Relaxed structures from a DFT study of an adlayer of NO on Si-terminated NiSi2(111)

They can include metastable forms and reference structures, such as a clean host or a free molecule. Learned potentials proposed many of the starting structures, and made any amorphous part.

A slab (N14Ni36O14Si72), relaxed in rev-vdW-DF2 with the first 54 atoms held:
136
Lattice="11.5344 0 0 -5.7672 9.9891 0 0 0 27.5" pbc="T T F"
Si 0 2.22 6
Si 3.845 2.22 6
Si 7.69 2.22 6
Si -1.922 5.55 6
Si 1.922 5.55 6
Si 5.767 5.55 6
Si -3.845 8.879 6
Si 0 8.879 6
Si 3.845 8.879 6
Ni 1.922 1.11 6.785
Ni 5.767 1.11 6.785
Ni 9.612 1.11 6.785
Ni 0 4.44 6.785
Ni 3.845 4.44 6.785
Ni 7.69 4.44 6.785
Ni -1.922 7.769 6.785
Ni 1.922 7.769 6.785
Ni 5.767 7.769 6.785
Si 0 0 7.57
Si 3.845 0 7.57
Si 7.69 0 7.57
Si -1.922 3.33 7.57
Si 1.922 3.33 7.57
Si 5.767 3.33 7.57
Si -3.845 6.659 7.57
Si 0 6.659 7.57
Si 3.845 6.659 7.57
Si 1.922 1.11 9.139
Si 5.767 1.11 9.139
Si 9.612 1.11 9.139
Si 0 4.44 9.139
Si 3.845 4.44 9.139
Si 7.69 4.44 9.139
Si -1.922 7.769 9.139
Si 1.922 7.769 9.139
Si 5.767 7.769 9.139
Ni 0 0 9.924
Ni 3.845 0 9.924
Ni 7.69 0 9.924
Ni -1.922 3.33 9.924
Ni 1.922 3.33 9.924
Ni 5.767 3.33 9.924
Ni -3.845 6.659 9.924
Ni 0 6.659 9.924
Ni 3.845 6.659 9.924
Si 0 2.22 10.709
Si 3.845 2.22 10.709
Si 7.69 2.22 10.709
Si -1.922 5.55 10.709
Si 1.922 5.55 10.709
Si 5.767 5.55 10.709
Si -3.845 8.879 10.709
Si 0 8.879 10.709
Si 3.845 8.879 10.709
Si 3.9 0.01 12.255
Si 1.949 3.304 12.298
Si 5.796 3.341 12.269
Si 9.613 3.307 12.281
Si 0.051 6.645 12.285
Si -3.826 6.662 12.264
Si 5.78 9.901 12.348
Si 2.003 9.956 12.312
Si 3.871 6.617 12.359
Ni 0.006 2.177 13.021
Ni 3.897 2.209 13.007
Ni 7.681 2.221 13.029
Ni -1.904 5.539 12.975
Ni 5.851 5.538 12.993
Ni -3.756 8.861 13.041
Ni 0.06 8.914 13.018
Ni 1.904 5.476 13.13
Ni 3.883 8.791 13.211
Si 1.958 1.107 13.765
Si 9.58 1.081 13.849
Si 3.94 4.459 13.829
Si -1.792 7.775 13.834
Si 5.781 1.145 13.925
Si -0.051 4.365 13.934
Si 7.694 4.43 13.969
Si 1.881 7.702 13.958
Si 5.863 7.681 14.022
Si -1.944 5.717 15.24
Si 7.674 2.231 15.421
Si 3.857 2.346 15.42
Si -3.562 8.827 15.361
Si 0.037 9.05 15.417
Si -0.088 2.147 15.478
Si 1.618 5.369 15.676
Si 3.549 8.784 15.673
Ni 2.011 1.161 15.945
Ni 3.911 4.48 16.04
Si 6.028 5.482 16.015
Ni 9.497 0.999 16.078
Ni -0.527 4.292 16.14
Ni 5.74 1.314 16.216
Ni 1.577 7.568 16.209
Ni -1.696 7.807 16.162
Ni 8.088 4.444 16.292
Ni 6.266 7.683 16.267
N -4.626 9.531 16.832
N 3.819 1.012 16.868
N 4.528 7.993 17.091
N 0.699 2.054 17.206
N 2.352 4.421 17.183
Si 11.224 0.522 17.46
N 4.954 5.297 17.484
Si 9.548 3.212 17.777
Si 0.182 6.534 17.838
N 6.384 0.451 17.869
Si 6.221 2.873 17.91
Si -2.156 9.491 17.857
Si 2.271 9.808 17.864
Si -3.064 5.946 17.991
N 7.037 7.091 18.031
N -0.036 4.718 18.05
Si 3.679 6.677 18.088
N -1.594 7.055 18.065
N 2.2 7.98 18.149
O 4.697 9.057 18.109
O -3.862 9.343 18.053
N 9.864 1.503 18.196
N 7.851 3.633 18.2
O 2.476 5.471 18.218
Si 1.268 3.386 18.257
O 3.75 1.119 18.38
O 5.124 4.103 18.351
O -1.227 4.33 18.831
O 6.261 1.536 18.912
O 1.012 7.545 18.926
O -1.684 8.257 18.946
O 8.849 0.844 18.972
O 7.85 4.791 19.111
O 6.38 7.05 19.073
O 1.608 2.962 19.691
N 4.127 6.927 19.967
O 4.186 5.986 20.672

A slab (N14Ni36O14Si72), relaxed in rev-vdW-DF2 with the first 54 atoms held:
136
Lattice="11.5344 0 0 -5.7672 9.9891 0 0 0 27.5" pbc="T T F"
Si 0 2.22 6
Si 3.845 2.22 6
Si 7.69 2.22 6
Si -1.922 5.55 6
Si 1.922 5.55 6
Si 5.767 5.55 6
Si -3.845 8.879 6
Si 0 8.879 6
Si 3.845 8.879 6
Ni 1.922 1.11 6.785
Ni 5.767 1.11 6.785
Ni 9.612 1.11 6.785
Ni 0 4.44 6.785
Ni 3.845 4.44 6.785
Ni 7.69 4.44 6.785
Ni -1.922 7.769 6.785
Ni 1.922 7.769 6.785
Ni 5.767 7.769 6.785
Si 0 0 7.57
Si 3.845 0 7.57
Si 7.69 0 7.57
Si -1.922 3.33 7.57
Si 1.922 3.33 7.57
Si 5.767 3.33 7.57
Si -3.845 6.659 7.57
Si 0 6.659 7.57
Si 3.845 6.659 7.57
Si 1.922 1.11 9.139
Si 5.767 1.11 9.139
Si 9.612 1.11 9.139
Si 0 4.44 9.139
Si 3.845 4.44 9.139
Si 7.69 4.44 9.139
Si -1.922 7.769 9.139
Si 1.922 7.769 9.139
Si 5.767 7.769 9.139
Ni 0 0 9.924
Ni 3.845 0 9.924
Ni 7.69 0 9.924
Ni -1.922 3.33 9.924
Ni 1.922 3.33 9.924
Ni 5.767 3.33 9.924
Ni -3.845 6.659 9.924
Ni 0 6.659 9.924
Ni 3.845 6.659 9.924
Si 0 2.22 10.709
Si 3.845 2.22 10.709
Si 7.69 2.22 10.709
Si -1.922 5.55 10.709
Si 1.922 5.55 10.709
Si 5.767 5.55 10.709
Si -3.845 8.879 10.709
Si 0 8.879 10.709
Si 3.845 8.879 10.709
Si 0.048 6.668 12.245
Si 3.858 0.007 12.312
Si 1.976 3.322 12.306
Si 5.72 3.288 12.326
Si 9.573 3.315 12.263
Si 7.668 6.647 12.268
Si 3.921 6.668 12.271
Si -5.698 9.974 12.349
Si 2.001 9.958 12.297
Ni 7.671 2.184 13.031
Ni -0.004 2.291 13.008
Ni -1.941 5.522 12.981
Ni 5.79 5.508 12.988
Ni 1.993 5.594 12.981
Ni 0.072 8.897 13.043
Ni -3.791 8.846 13.131
Ni 3.924 8.851 13.096
Ni 3.778 2.168 13.242
Si 9.643 1.103 13.822
Si 0.053 4.526 13.755
Si -1.744 7.7 13.81
Si 3.91 4.48 13.945
Si 1.995 7.79 13.94
Si 5.764 1.108 13.972
Si 7.611 4.396 13.953
Si 5.767 7.611 14.034
Si 1.769 1.087 14.081
Si -2.047 5.439 15.307
Si 1.996 5.61 15.3
Si -3.579 8.158 15.299
Si 7.795 2.095 15.377
Si -0.146 2.575 15.356
Si 0.04 8.989 15.422
Si 3.998 2.293 15.664
Si 3.869 8.754 15.746
Ni -0.011 4.818 15.958
Ni 9.846 1.071 16.066
Ni -1.482 7.496 16.139
Ni 7.815 4.279 16.244
Ni 3.736 4.496 16.164
Si 5.826 5.358 16.19
Ni 1.759 7.744 16.217
Ni 5.937 1.153 16.27
Ni 6.026 7.566 16.34
Ni 1.005 1.036 16.477
N -4.229 9.185 16.555
N 2.754 1.695 16.885
N 4.403 7.861 17.359
Si 9.16 2.86 17.518
Si 1.334 3.012 17.705
N 2.624 4.117 17.658
N 4.861 5.175 17.724
O -3.468 8.893 17.704
Si -1.771 9.326 17.793
Si 1.546 9.401 17.809
O 3.477 1.024 17.876
N -0.046 4.302 17.921
Si -3.189 5.747 17.921
Si 0.03 6.117 17.864
Si 10.837 0.363 18.037
Si 5.968 2.68 18.02
N 5.71 0.159 18.113
N -1.669 6.776 18.111
N 6.942 6.913 18.073
N 9.347 1.243 18.226
N 7.613 3.439 18.199
Si 3.525 6.501 18.258
N 2.018 7.719 18.325
O -1.274 3.763 18.426
O 2.303 5.307 18.353
O 4.734 8.796 18.451
N 0.811 0.867 18.624
O 5.043 3.998 18.567
O 8.24 0.503 18.675
O 0.803 7.163 18.925
O -1.676 7.991 18.957
O 5.746 1.327 19.06
O 1.014 2.203 19.128
O 7.838 4.59 19.092
O 6.484 7.048 19.201
N 4.259 6.514 19.984
O 4.013 7.293 20.845

A slab (N14Ni36O14Si72), relaxed in rev-vdW-DF2 with the first 54 atoms held:
136
Lattice="11.5344 0 0 -5.7672 9.9891 0 0 0 27.5" pbc="T T F"
Si 0 2.22 6
Si 3.845 2.22 6
Si 7.69 2.22 6
Si -1.922 5.55 6
Si 1.922 5.55 6
Si 5.767 5.55 6
Si -3.845 8.879 6
Si 0 8.879 6
Si 3.845 8.879 6
Ni 1.922 1.11 6.785
Ni 5.767 1.11 6.785
Ni 9.612 1.11 6.785
Ni 0 4.44 6.785
Ni 3.845 4.44 6.785
Ni 7.69 4.44 6.785
Ni -1.922 7.769 6.785
Ni 1.922 7.769 6.785
Ni 5.767 7.769 6.785
Si 0 0 7.57
Si 3.845 0 7.57
Si 7.69 0 7.57
Si -1.922 3.33 7.57
Si 1.922 3.33 7.57
Si 5.767 3.33 7.57
Si -3.845 6.659 7.57
Si 0 6.659 7.57
Si 3.845 6.659 7.57
Si 1.922 1.11 9.139
Si 5.767 1.11 9.139
Si 9.612 1.11 9.139
Si 0 4.44 9.139
Si 3.845 4.44 9.139
Si 7.69 4.44 9.139
Si -1.922 7.769 9.139
Si 1.922 7.769 9.139
Si 5.767 7.769 9.139
Ni 0 0 9.924
Ni 3.845 0 9.924
Ni 7.69 0 9.924
Ni -1.922 3.33 9.924
Ni 1.922 3.33 9.924
Ni 5.767 3.33 9.924
Ni -3.845 6.659 9.924
Ni 0 6.659 9.924
Ni 3.845 6.659 9.924
Si 0 2.22 10.709
Si 3.845 2.22 10.709
Si 7.69 2.22 10.709
Si -1.922 5.55 10.709
Si 1.922 5.55 10.709
Si 5.767 5.55 10.709
Si -3.845 8.879 10.709
Si 0 8.879 10.709
Si 3.845 8.879 10.709
Si 3.898 0.03 12.324
Si 5.744 3.321 12.315
Si 9.591 3.32 12.251
Si 3.87 6.634 12.291
Si 0.047 6.662 12.251
Si 7.661 6.691 12.27
Si -5.72 9.921 12.348
Si 2.007 9.972 12.277
Si 1.969 3.236 12.368
Ni -0.07 2.163 13.026
Ni 7.698 2.223 12.989
Ni 1.933 5.512 12.981
Ni 5.776 5.547 12.991
Ni -1.951 5.564 12.966
Ni 0.105 8.903 13.037
Ni 3.888 8.821 13.072
Ni -3.757 8.897 13.106
Ni 3.885 2.184 13.27
Si -0.022 4.405 13.668
Si -1.724 7.75 13.831
Si 7.626 4.493 13.932
Si 9.545 0.999 13.957
Si 5.862 1.109 13.989
Si 3.898 4.487 13.959
Si 1.987 7.705 13.971
Si 5.771 7.672 14.028
Si 1.838 1.145 14.065
Si 7.832 2.348 15.281
Si 1.855 5.428 15.313
Si -2.036 5.59 15.291
Si -3.575 8.347 15.3
Si -0.378 2.186 15.438
Si 0.188 8.959 15.426
Si 4.316 2.305 15.748
Ni -0.178 4.448 15.816
Si 3.806 8.697 15.893
Ni -1.511 7.674 16.131
Ni 7.834 4.418 16.223
Ni 3.728 4.494 16.193
Si 5.834 5.438 16.195
Ni 6.304 1.143 16.294
Ni 1.769 7.473 16.264
Ni 6.045 7.657 16.319
Ni 9.281 0.949 16.381
Ni 1.409 1.278 16.378
N -4.297 9.33 16.57
N 3.334 1.167 16.716
Si 0.978 3.386 17.449
N 4.505 7.898 17.45
N 2.509 4.158 17.651
N 4.867 5.226 17.706
O -3.553 9.084 17.736
N -0.179 4.805 17.758
Si 0.121 6.58 17.752
Si -1.819 9.547 17.763
Si 6.121 2.786 17.961
Si -2.919 5.729 17.972
N 7.133 6.971 18.027
N 5.977 0.297 18.054
Si 9.43 2.718 18.106
N 7.786 3.515 18.142
N -1.602 7.04 18.093
Si 1.988 9.791 18.057
Si 10.618 0.433 18.181
N 0.654 1.168 18.225
O 3.596 1.187 18.175
Si 3.554 6.541 18.248
N 2.106 7.932 18.216
O -1.469 4.432 18.367
O 5.119 4.042 18.513
O 2.351 5.324 18.455
O 0.135 2.53 18.632
O 4.828 8.806 18.555
O -1.68 8.237 18.932
O 5.946 1.476 19.006
O 0.905 7.465 18.95
O 7.833 4.658 19.102
O 6.644 7.042 19.123
N 9.61 1.375 19.347
O 8.386 0.6 19.418
N 4.085 6.499 20.075
O 3.823 7.357 20.846

A slab (N14Ni36O14Si72, net moment 1.5 μB), relaxed in rev-vdW-DF2 with the first 54 atoms held:
136
Lattice="11.5344 0 0 -5.7672 9.9891 0 0 0 27.5" pbc="T T F"
Si 0 2.22 6
Si 3.845 2.22 6
Si 7.69 2.22 6
Si -1.922 5.55 6
Si 1.922 5.55 6
Si 5.767 5.55 6
Si -3.845 8.879 6
Si 0 8.879 6
Si 3.845 8.879 6
Ni 1.922 1.11 6.785
Ni 5.767 1.11 6.785
Ni 9.612 1.11 6.785
Ni 0 4.44 6.785
Ni 3.845 4.44 6.785
Ni 7.69 4.44 6.785
Ni -1.922 7.769 6.785
Ni 1.922 7.769 6.785
Ni 5.767 7.769 6.785
Si 0 0 7.57
Si 3.845 0 7.57
Si 7.69 0 7.57
Si -1.922 3.33 7.57
Si 1.922 3.33 7.57
Si 5.767 3.33 7.57
Si -3.845 6.659 7.57
Si 0 6.659 7.57
Si 3.845 6.659 7.57
Si 1.922 1.11 9.139
Si 5.767 1.11 9.139
Si 9.612 1.11 9.139
Si 0 4.44 9.139
Si 3.845 4.44 9.139
Si 7.69 4.44 9.139
Si -1.922 7.769 9.139
Si 1.922 7.769 9.139
Si 5.767 7.769 9.139
Ni 0 0 9.924
Ni 3.845 0 9.924
Ni 7.69 0 9.924
Ni -1.922 3.33 9.924
Ni 1.922 3.33 9.924
Ni 5.767 3.33 9.924
Ni -3.845 6.659 9.924
Ni 0 6.659 9.924
Ni 3.845 6.659 9.924
Si 0 2.22 10.709
Si 3.845 2.22 10.709
Si 7.69 2.22 10.709
Si -1.922 5.55 10.709
Si 1.922 5.55 10.709
Si 5.767 5.55 10.709
Si -3.845 8.879 10.709
Si 0 8.879 10.709
Si 3.845 8.879 10.709
Si 3.898 0.028 12.324
Si 5.745 3.321 12.315
Si 9.59 3.319 12.251
Si 3.87 6.634 12.29
Si 0.048 6.662 12.252
Si 7.661 6.69 12.27
Si -5.721 9.92 12.347
Si 2.006 9.97 12.277
Si 1.97 3.236 12.369
Ni -0.07 2.162 13.025
Ni 7.698 2.221 12.99
Ni 1.934 5.512 12.982
Ni 5.776 5.548 12.991
Ni -1.951 5.563 12.966
Ni 0.104 8.902 13.038
Ni 3.887 8.821 13.066
Ni -3.759 8.896 13.107
Ni 3.885 2.183 13.268
Si -0.021 4.405 13.666
Si -1.725 7.748 13.831
Si 7.625 4.49 13.932
Si 9.545 0.994 13.958
Si 5.863 1.107 13.989
Si 3.9 4.486 13.957
Si 1.99 7.707 13.975
Si 5.764 7.671 14.035
Si 1.836 1.144 14.064
Si 7.834 2.343 15.283
Si 1.857 5.428 15.316
Si -2.038 5.585 15.29
Si -3.58 8.343 15.3
Si -0.378 2.184 15.436
Si 0.19 8.954 15.429
Si 4.319 2.304 15.746
Ni -0.177 4.447 15.813
Si 3.814 8.685 15.912
Ni -1.514 7.67 16.128
Ni 7.831 4.414 16.222
Ni 3.734 4.493 16.189
Si 5.834 5.437 16.204
Ni 6.303 1.14 16.294
Ni 1.774 7.472 16.27
Ni 6.04 7.657 16.331
Ni 9.283 0.941 16.386
Ni 1.408 1.275 16.378
N -4.296 9.329 16.57
N 3.334 1.167 16.709
Si 0.974 3.378 17.445
N 4.505 7.894 17.476
N 2.499 4.167 17.63
N 4.862 5.223 17.712
O -3.547 9.085 17.733
N -0.183 4.797 17.757
Si 0.127 6.571 17.756
Si -1.815 9.545 17.758
Si 6.115 2.78 17.962
Si -2.92 5.724 17.968
N 7.136 6.974 18.03
N 5.983 0.291 18.054
Si 9.42 2.714 18.103
N 7.779 3.512 18.141
N -1.6 7.035 18.089
Si 1.993 9.784 18.062
Si 10.622 0.433 18.188
N 0.659 1.163 18.226
O 3.602 1.186 18.166
N 2.111 7.922 18.232
Si 3.555 6.536 18.265
O -1.472 4.424 18.364
O 2.338 5.329 18.433
O 5.114 4.035 18.52
O 0.147 2.525 18.638
O 4.829 8.808 18.572
O -1.677 8.234 18.927
O 5.95 1.468 19.007
O 0.904 7.461 18.956
O 7.828 4.656 19.099
O 6.66 7.061 19.13
O 8.391 0.596 19.422
N 9.612 1.377 19.35
N 4.058 6.538 20.029
O 3.973 7.338 20.904

A slab (N15Ni36O15Si72), relaxed in rev-vdW-DF2 with the first 54 atoms held:
138
Lattice="11.5344 0 0 -5.7672 9.9891 0 0 0 27.5" pbc="T T F"
Si 0 2.22 6
Si 3.845 2.22 6
Si 7.69 2.22 6
Si -1.922 5.55 6
Si 1.922 5.55 6
Si 5.767 5.55 6
Si -3.845 8.879 6
Si 0 8.879 6
Si 3.845 8.879 6
Ni 1.922 1.11 6.785
Ni 5.767 1.11 6.785
Ni 9.612 1.11 6.785
Ni 0 4.44 6.785
Ni 3.845 4.44 6.785
Ni 7.69 4.44 6.785
Ni -1.922 7.769 6.785
Ni 1.922 7.769 6.785
Ni 5.767 7.769 6.785
Si 0 0 7.57
Si 3.845 0 7.57
Si 7.69 0 7.57
Si -1.922 3.33 7.57
Si 1.922 3.33 7.57
Si 5.767 3.33 7.57
Si -3.845 6.659 7.57
Si 0 6.659 7.57
Si 3.845 6.659 7.57
Si 1.922 1.11 9.139
Si 5.767 1.11 9.139
Si 9.612 1.11 9.139
Si 0 4.44 9.139
Si 3.845 4.44 9.139
Si 7.69 4.44 9.139
Si -1.922 7.769 9.139
Si 1.922 7.769 9.139
Si 5.767 7.769 9.139
Ni 0 0 9.924
Ni 3.845 0 9.924
Ni 7.69 0 9.924
Ni -1.922 3.33 9.924
Ni 1.922 3.33 9.924
Ni 5.767 3.33 9.924
Ni -3.845 6.659 9.924
Ni 0 6.659 9.924
Ni 3.845 6.659 9.924
Si 0 2.22 10.709
Si 3.845 2.22 10.709
Si 7.69 2.22 10.709
Si -1.922 5.55 10.709
Si 1.922 5.55 10.709
Si 5.767 5.55 10.709
Si -3.845 8.879 10.709
Si 0 8.879 10.709
Si 3.845 8.879 10.709
Si 3.845 0.04 12.305
Si 2.022 3.322 12.319
Si 9.631 3.253 12.281
Si 5.805 3.358 12.306
Si -0.03 6.605 12.252
Si 3.875 6.676 12.272
Si 7.665 6.692 12.298
Si -5.739 9.94 12.31
Si 1.926 9.933 12.298
Ni 0.086 2.192 13.043
Ni 7.715 2.159 13.005
Ni -1.979 5.463 12.972
Ni 1.92 5.561 12.995
Ni 5.787 5.587 13.024
Ni -0.056 8.796 12.978
Ni -3.827 8.918 13.132
Ni 3.877 8.857 13.052
Ni 3.96 2.259 13.198
Si -0.014 4.426 13.756
Si 1.923 7.793 13.829
Si 9.69 1.064 13.873
Si 7.612 4.375 13.909
Si -1.955 7.66 13.858
Si 5.843 0.982 13.951
Si 2.003 1.137 13.994
Si 3.894 4.649 13.997
Si 5.781 7.715 14.11
Si 7.833 2.042 15.33
Si -2.078 5.47 15.324
Si -0.11 8.693 15.313
Si 0.061 2.302 15.424
Si 1.743 5.733 15.35
Si 3.667 2.666 15.478
Si -3.748 8.835 15.507
Ni -0.093 4.564 15.944
Si 4.017 8.75 15.876
Ni 9.838 1.076 16.127
Ni -1.921 7.68 16.15
Ni 1.893 7.943 16.062
Ni 7.715 4.21 16.186
Si 5.8 5.436 16.233
Ni 6.302 0.633 16.252
Ni 1.981 1.37 16.282
Ni 3.581 4.825 16.275
Ni 6.025 7.674 16.45
N 4.848 1.863 16.659
N -4.53 9.668 17.067
O 3.734 1.038 17.268
Si 9.086 2.737 17.604
Si 1.149 3.577 17.586
Si -0.221 6.128 17.589
N 4.452 7.965 17.596
N 2.264 4.862 17.727
Si 11.117 0.367 17.848
N 4.827 5.216 17.762
Si 8.191 5.703 17.845
Si 1.647 9.346 17.902
Si 5.792 2.654 18.034
N -1.86 6.777 17.976
Si -1.845 9.397 18.029
N 7.466 3.35 18.1
N -0.322 4.403 18.094
N 6.949 6.994 18.058
N 2 7.584 18.144
O -3.641 9.337 18.126
N 9.438 1.131 18.231
N 1.547 2.042 18.202
N -0.001 9.985 18.246
O -1.524 3.823 18.533
Si 3.613 6.548 18.507
O 4.891 3.949 18.568
O 0.735 7.03 18.62
O 4.884 8.912 18.589
O 8.405 0.333 18.802
O 0.37 1.475 18.814
O -1.782 7.877 18.933
O 5.792 1.271 19.025
O 7.596 4.532 18.983
O 2.686 5.213 19.049
O 6.476 7.025 19.205
N 3.566 0.386 19.852
N 4.135 7.059 20.301
O -2.363 9.8 20.845
O 4.264 6.184 21.091

A slab (N15Ni36O15Si72), relaxed in rev-vdW-DF2 with the first 54 atoms held:
138
Lattice="11.5344 0 0 -5.7672 9.9891 0 0 0 27.5" pbc="T T F"
Si 0 2.22 6
Si 3.845 2.22 6
Si 7.69 2.22 6
Si -1.922 5.55 6
Si 1.922 5.55 6
Si 5.767 5.55 6
Si -3.845 8.879 6
Si 0 8.879 6
Si 3.845 8.879 6
Ni 1.922 1.11 6.785
Ni 5.767 1.11 6.785
Ni 9.612 1.11 6.785
Ni 0 4.44 6.785
Ni 3.845 4.44 6.785
Ni 7.69 4.44 6.785
Ni -1.922 7.769 6.785
Ni 1.922 7.769 6.785
Ni 5.767 7.769 6.785
Si 0 0 7.57
Si 3.845 0 7.57
Si 7.69 0 7.57
Si -1.922 3.33 7.57
Si 1.922 3.33 7.57
Si 5.767 3.33 7.57
Si -3.845 6.659 7.57
Si 0 6.659 7.57
Si 3.845 6.659 7.57
Si 1.922 1.11 9.139
Si 5.767 1.11 9.139
Si 9.612 1.11 9.139
Si 0 4.44 9.139
Si 3.845 4.44 9.139
Si 7.69 4.44 9.139
Si -1.922 7.769 9.139
Si 1.922 7.769 9.139
Si 5.767 7.769 9.139
Ni 0 0 9.924
Ni 3.845 0 9.924
Ni 7.69 0 9.924
Ni -1.922 3.33 9.924
Ni 1.922 3.33 9.924
Ni 5.767 3.33 9.924
Ni -3.845 6.659 9.924
Ni 0 6.659 9.924
Ni 3.845 6.659 9.924
Si 0 2.22 10.709
Si 3.845 2.22 10.709
Si 7.69 2.22 10.709
Si -1.922 5.55 10.709
Si 1.922 5.55 10.709
Si 5.767 5.55 10.709
Si -3.845 8.879 10.709
Si 0 8.879 10.709
Si 3.845 8.879 10.709
Si 1.978 3.332 12.308
Si 5.806 3.349 12.284
Si 9.593 3.298 12.273
Si 0.056 6.647 12.305
Si 3.872 6.624 12.34
Si -3.838 6.687 12.281
Si 1.968 9.946 12.3
Si 5.762 9.92 12.309
Si -1.88 9.983 12.274
Ni 0.012 2.201 12.964
Ni 3.918 2.193 13.046
Ni 7.683 2.192 13.043
Ni -1.918 5.528 12.951
Ni 5.848 5.561 13.014
Ni 0.041 8.889 13.048
Ni 3.862 8.811 13.068
Ni -3.821 8.906 13.068
Ni 1.916 5.508 13.186
Si 9.61 1.038 13.838
Si 1.934 1.145 13.779
Si -1.879 7.759 13.802
Si -0.055 4.374 13.857
Si 3.962 4.478 13.857
Si 5.803 1.098 13.978
Si 7.672 4.411 13.97
Si 1.95 7.769 14.044
Si 5.782 7.716 14.096
Si -1.963 5.596 15.235
Si 0.025 2.031 15.303
Si 7.697 2.107 15.435
Si 3.895 2.325 15.414
Si -3.715 8.831 15.458
Si -0.022 8.959 15.451
Si 1.712 5.489 15.626
Si 3.821 8.719 15.881
Ni 9.676 1.015 16.044
Ni 1.984 1.149 15.985
Ni -1.829 7.679 16.019
Ni -0.492 4.108 16.051
Ni 3.935 4.468 16.074
Si 6.019 5.501 16.148
Ni 5.772 1.218 16.314
Ni 8.043 4.324 16.278
Ni 1.652 7.671 16.384
Ni 6.085 7.754 16.422
N 3.733 1.001 16.812
N -4.559 9.703 17.144
N 2.388 4.42 17.189
Si 1.013 3.361 17.494
N 4.458 7.976 17.5
N 4.934 5.268 17.592
Si 9.537 3.05 17.776
Si 0.095 6.504 17.773
Si -3.095 5.911 17.893
N -1.651 7.073 17.926
Si 1.598 9.478 17.91
N 9.557 1.268 18.011
Si 6.184 2.806 17.971
N -0.101 4.72 17.978
N 7.036 7.069 18.035
Si 11.214 0.413 18.06
O -3.602 9.292 18.129
O 3.465 1.58 18.16
N 7.836 3.554 18.209
N 5.792 0.344 18.257
N 0.347 2.055 18.307
Si 3.618 6.566 18.312
O 5.112 4.059 18.412
O 2.486 5.279 18.352
Si -1.954 9.868 18.389
N 2.098 7.802 18.492
O 4.754 8.931 18.546
O 8.403 0.633 18.567
O -1.267 4.3 18.739
O -1.591 8.209 18.855
O 5.995 1.563 19.113
O 7.841 4.763 19.05
O 0.885 7.217 19.089
O 6.531 7.106 19.158
O 0.436 1.136 19.427
N 4.185 6.646 20.133
N 3.638 0.141 20.35
O 4.162 5.649 20.782
O 4.546 0.029 21.08

A slab (N15Ni36O15Si72, net moment 0.7 μB), relaxed in rev-vdW-DF2 with the first 54 atoms held:
138
Lattice="11.5344 0 0 -5.7672 9.9891 0 0 0 27.5" pbc="T T F"
Si 0 2.22 6
Si 3.845 2.22 6
Si 7.69 2.22 6
Si -1.922 5.55 6
Si 1.922 5.55 6
Si 5.767 5.55 6
Si -3.845 8.879 6
Si 0 8.879 6
Si 3.845 8.879 6
Ni 1.922 1.11 6.785
Ni 5.767 1.11 6.785
Ni 9.612 1.11 6.785
Ni 0 4.44 6.785
Ni 3.845 4.44 6.785
Ni 7.69 4.44 6.785
Ni -1.922 7.769 6.785
Ni 1.922 7.769 6.785
Ni 5.767 7.769 6.785
Si 0 0 7.57
Si 3.845 0 7.57
Si 7.69 0 7.57
Si -1.922 3.33 7.57
Si 1.922 3.33 7.57
Si 5.767 3.33 7.57
Si -3.845 6.659 7.57
Si 0 6.659 7.57
Si 3.845 6.659 7.57
Si 1.922 1.11 9.139
Si 5.767 1.11 9.139
Si 9.612 1.11 9.139
Si 0 4.44 9.139
Si 3.845 4.44 9.139
Si 7.69 4.44 9.139
Si -1.922 7.769 9.139
Si 1.922 7.769 9.139
Si 5.767 7.769 9.139
Ni 0 0 9.924
Ni 3.845 0 9.924
Ni 7.69 0 9.924
Ni -1.922 3.33 9.924
Ni 1.922 3.33 9.924
Ni 5.767 3.33 9.924
Ni -3.845 6.659 9.924
Ni 0 6.659 9.924
Ni 3.845 6.659 9.924
Si 0 2.22 10.709
Si 3.845 2.22 10.709
Si 7.69 2.22 10.709
Si -1.922 5.55 10.709
Si 1.922 5.55 10.709
Si 5.767 5.55 10.709
Si -3.845 8.879 10.709
Si 0 8.879 10.709
Si 3.845 8.879 10.709
Si 3.848 0.04 12.307
Si 9.627 3.25 12.284
Si 2.019 3.321 12.317
Si 5.804 3.359 12.31
Si -0.026 6.604 12.254
Si 3.876 6.676 12.269
Si 7.666 6.694 12.301
Si -5.737 9.939 12.307
Si 1.926 9.932 12.297
Ni 0.082 2.189 13.044
Ni 7.713 2.155 13.007
Ni -1.978 5.463 12.973
Ni 1.924 5.56 12.996
Ni 5.789 5.591 13.028
Ni -0.051 8.793 12.98
Ni 3.88 8.859 13.034
Ni -3.824 8.92 13.135
Ni 3.956 2.262 13.2
Si -0.013 4.424 13.749
Si 1.937 7.796 13.837
Si 9.687 1.052 13.881
Si 7.613 4.373 13.905
Si -1.953 7.661 13.858
Si 5.839 0.98 13.954
Si 1.999 1.139 13.992
Si 3.898 4.653 13.998
Si 5.771 7.725 14.122
Si 7.83 2.038 15.335
Si -2.084 5.477 15.324
Si 1.735 5.724 15.344
Si -0.094 8.688 15.317
Si 0.048 2.298 15.421
Si 3.645 2.674 15.478
Si -3.747 8.846 15.502
Ni -0.105 4.561 15.936
Si 4.022 8.729 15.936
Ni 9.836 1.063 16.139
Ni -1.923 7.691 16.15
Ni 1.905 7.923 16.071
Ni 7.705 4.212 16.183
Si 5.791 5.448 16.222
Ni 6.283 0.645 16.256
Ni 1.966 1.365 16.282
Ni 3.579 4.838 16.278
Ni 6.045 7.69 16.48
N 4.823 1.872 16.659
N -4.539 9.661 17.082
O 3.722 1.046 17.273
Si 9.076 2.729 17.598
Si 1.138 3.573 17.573
Si -0.223 6.129 17.578
N 4.463 7.963 17.648
N 2.256 4.855 17.711
N 4.829 5.231 17.77
Si 8.204 5.678 17.844
Si 11.108 0.364 17.872
Si 1.64 9.347 17.891
Si 5.784 2.655 18.026
N -1.861 6.773 17.976
Si -1.845 9.37 17.968
N 7.458 3.346 18.1
N -0.33 4.403 18.082
N 6.98 6.987 18.055
N 1.99 7.583 18.146
O -3.634 9.354 18.133
N 9.429 1.129 18.244
N 1.536 2.046 18.203
N -0.007 9.986 18.227
O -1.538 3.832 18.518
Si 3.598 6.545 18.516
O 4.89 3.957 18.563
O 0.727 7.025 18.617
O 4.89 8.916 18.638
O 8.392 0.329 18.804
O 0.363 1.481 18.824
O -1.786 7.876 18.929
O 5.778 1.269 19.017
O 7.59 4.526 18.988
O 2.664 5.212 19.037
O 6.632 7.143 19.228
N 3.57 0.348 19.853
N 4.252 6.931 20.187
O -2.372 9.812 20.866
O 4.217 6.242 21.164
